Relaxed structures: Pm-3m Ca3PN(110) on I4/mmm Na2HgO2(110)

2 cells of Ca3PN(110) on 2 of Na2HgO2(110), with [001] along [1-10]; the film is strained by +0.8% and +0.2% in the plane and −0.1% along its normal. The learned potential PET-MAD placed the film on the substrate, for up to three pairs of terminations. DFT then relaxed up to 6 Å on each side of the interface, with the rest of the substrate held and the rest of the film rigid, and the same atoms of each slab alone.

The interface (42 Ca, 16 Hg, 14 N, 32 Na, 32 O and 14 P atoms), relaxed in r2SCAN+rVV10:
150
Lattice="4.7362 0 0 0 13.312 0 0 0 56" pbc="T T F"
Hg 0.007 6.655 7.495
Hg 2.376 13.311 7.495
O 2.368 1.974 7.556
Na 0 2.398 7.609
Na 2.371 4.255 7.613
O 0.002 4.679 7.559
O 0 8.63 7.556
Na 2.368 9.054 7.609
Na 0.003 10.911 7.613
O 2.37 11.335 7.559
Hg 0.003 -0.001 9.961
O 4.735 1.984 9.964
Na 2.368 2.349 9.964
Na 0.001 4.306 9.963
O 2.369 4.67 9.968
Hg 2.371 6.655 9.961
O 2.367 8.64 9.964
Na 0 9.005 9.964
Na 2.369 10.962 9.963
O 0.001 11.326 9.968
Hg 2.368 0 12.34
O 2.368 1.995 12.34
Na 0 2.365 12.34
Na 2.368 4.291 12.34
O 0 4.661 12.34
Hg 0 6.656 12.34
O 0 8.651 12.34
Na 2.368 9.021 12.34
Na 0 10.947 12.34
O 2.368 11.317 12.34
Hg 0 0 14.708
O 0 1.995 14.708
Na 2.368 2.365 14.708
Na 0 4.291 14.708
O 2.368 4.661 14.708
Hg 2.368 6.656 14.708
O 2.368 8.651 14.708
Na 0 9.021 14.708
Na 2.368 10.947 14.708
O 0 11.317 14.708
Hg 2.368 0 17.076
O 2.368 1.995 17.076
Na 0 2.365 17.076
Na 2.368 4.291 17.076
O 0 4.661 17.076
Hg 0 6.656 17.076
O 0 8.651 17.076
Na 2.368 9.021 17.076
Na 0 10.947 17.076
O 2.368 11.317 17.076
Hg 0 0 19.444
O 0 1.995 19.444
Na 2.368 2.365 19.444
Na 0 4.291 19.444
O 2.368 4.661 19.444
Hg 2.368 6.656 19.444
O 2.368 8.651 19.444
Na 0 9.021 19.444
Na 2.368 10.947 19.444
O 0 11.317 19.444
O 2.179 1.975 21.789
Na 4.545 2.316 21.826
Na 2.19 4.328 21.802
O 0.189 8.631 21.789
Na 2.559 8.972 21.826
Na 0.178 10.984 21.803
O 4.536 4.671 21.944
Hg 4.723 6.652 21.896
O 2.568 11.327 21.944
Hg 2.38 13.308 21.896
Na 1.874 2.359 23.994
Na 0.492 9.015 23.994
O 4.291 1.872 24.238
O 2.812 8.527 24.238
Na 4.237 4.338 24.295
Na 2.866 10.995 24.296
O 1.796 4.546 24.615
Hg 2.168 6.569 24.624
O 0.57 11.202 24.615
Hg 0.2 13.225 24.625
Ca 3.676 2.037 26.412
Ca 3.426 8.693 26.413
Ca 1.338 4.48 26.979
Ca 1.028 11.135 26.979
N 3.701 4.087 27.389
N 3.401 10.743 27.388
P 1.223 0.822 27.497
P 1.142 7.479 27.498
Ca 3.61 6.065 28.776
Ca 3.491 12.721 28.775
Ca 3.631 2.913 29.37
Ca 3.47 9.57 29.37
Ca 1.184 0.791 30.699
N 3.554 0.889 30.675
Ca 1.181 7.447 30.699
N 3.547 7.545 30.675
P 1.216 4.204 30.895
P 1.149 10.86 30.895
Ca 3.551 2.506 32.393
Ca 3.551 5.834 32.393
Ca 3.551 9.162 32.393
Ca 3.551 12.49 32.393
P 1.183 0.842 34.053
Ca 1.183 4.17 34.053
N 3.551 4.17 34.053
P 1.183 7.498 34.053
Ca 1.183 10.826 34.053
N 3.551 10.826 34.053
Ca 3.551 2.506 35.712
Ca 3.551 5.834 35.712
Ca 3.551 9.162 35.712
Ca 3.551 12.49 35.712
Ca 1.183 0.842 37.371
N 3.551 0.842 37.371
P 1.183 4.17 37.371
Ca 1.183 7.498 37.371
N 3.551 7.498 37.371
P 1.183 10.826 37.371
Ca 3.551 2.506 39.03
Ca 3.551 5.834 39.03
Ca 3.551 9.162 39.03
Ca 3.551 12.49 39.03
P 1.183 0.842 40.689
Ca 1.183 4.17 40.689
N 3.551 4.17 40.689
P 1.183 7.498 40.689
Ca 1.183 10.826 40.689
N 3.551 10.826 40.689
Ca 3.551 2.506 42.348
Ca 3.551 5.834 42.348
Ca 3.551 9.162 42.348
Ca 3.551 12.49 42.348
P 1.176 4.224 43.924
P 1.176 10.88 43.924
Ca 1.182 0.797 43.989
N 3.548 0.862 43.998
Ca 1.182 7.453 43.989
N 3.548 7.518 43.998
Ca 3.549 2.804 45.373
Ca 3.549 9.46 45.373
Ca 3.551 6.096 45.905
Ca 3.551 12.752 45.905
P 1.178 0.982 47.066
P 1.178 7.638 47.066
N 3.547 4.029 47.335
Ca 1.18 4.387 47.339
N 3.547 10.685 47.335
Ca 1.18 11.043 47.339
Ca 3.545 2.075 48.408
Ca 3.545 8.732 48.408

The strained slab of Pm-3m Ca3PN(110) alone (42 Ca, 14 N and 14 P atoms), relaxed in r2SCAN+rVV10:
70
Lattice="4.7362 0 0 0 13.312 0 0 0 35.84" pbc="T T F"
Ca 3.549 2.047 6.878
Ca 3.549 8.702 6.879
N 3.55 4.011 7.941
N 3.55 10.666 7.943
Ca 1.182 4.367 7.968
Ca 1.182 11.018 7.971
P 1.181 0.974 8.181
P 1.181 7.63 8.182
Ca 3.55 6.1 9.368
Ca 3.55 12.757 9.365
Ca 3.551 2.805 9.911
Ca 3.55 9.461 9.913
Ca 1.183 0.779 11.285
N 3.551 0.858 11.264
P 1.183 4.226 11.33
Ca 1.183 7.436 11.287
N 3.551 7.514 11.265
P 1.182 10.881 11.331
Ca 3.552 2.489 12.945
Ca 3.552 5.817 12.945
Ca 3.552 9.145 12.945
Ca 3.552 12.473 12.945
P 1.184 0.825 14.604
Ca 1.184 4.153 14.604
N 3.552 4.153 14.604
P 1.184 7.481 14.604
Ca 1.184 10.809 14.604
N 3.552 10.809 14.604
Ca 3.552 2.489 16.263
Ca 3.552 5.817 16.263
Ca 3.552 9.145 16.263
Ca 3.552 12.473 16.263
Ca 1.184 0.825 17.922
N 3.552 0.825 17.922
P 1.184 4.153 17.922
Ca 1.184 7.481 17.922
N 3.552 7.481 17.922
P 1.184 10.809 17.922
Ca 3.552 2.489 19.581
Ca 3.552 5.817 19.581
Ca 3.552 9.145 19.581
Ca 3.552 12.473 19.581
P 1.184 0.825 21.24
Ca 1.184 4.153 21.24
N 3.552 4.153 21.24
P 1.184 7.481 21.24
Ca 1.184 10.809 21.24
N 3.552 10.809 21.24
Ca 3.552 2.489 22.899
Ca 3.552 5.817 22.899
Ca 3.552 9.145 22.899
Ca 3.552 12.473 22.899
Ca 1.184 0.78 24.541
N 3.55 0.846 24.549
P 1.177 4.207 24.475
Ca 1.184 7.436 24.541
N 3.55 7.502 24.549
P 1.177 10.863 24.475
Ca 3.551 2.787 25.925
Ca 3.551 9.443 25.925
Ca 3.552 6.079 26.456
Ca 3.552 12.735 26.456
P 1.179 0.966 27.617
P 1.179 7.622 27.617
N 3.549 4.013 27.886
Ca 1.181 4.37 27.89
N 3.549 10.669 27.886
Ca 1.181 11.026 27.89
Ca 3.547 2.059 28.959
Ca 3.547 8.715 28.959
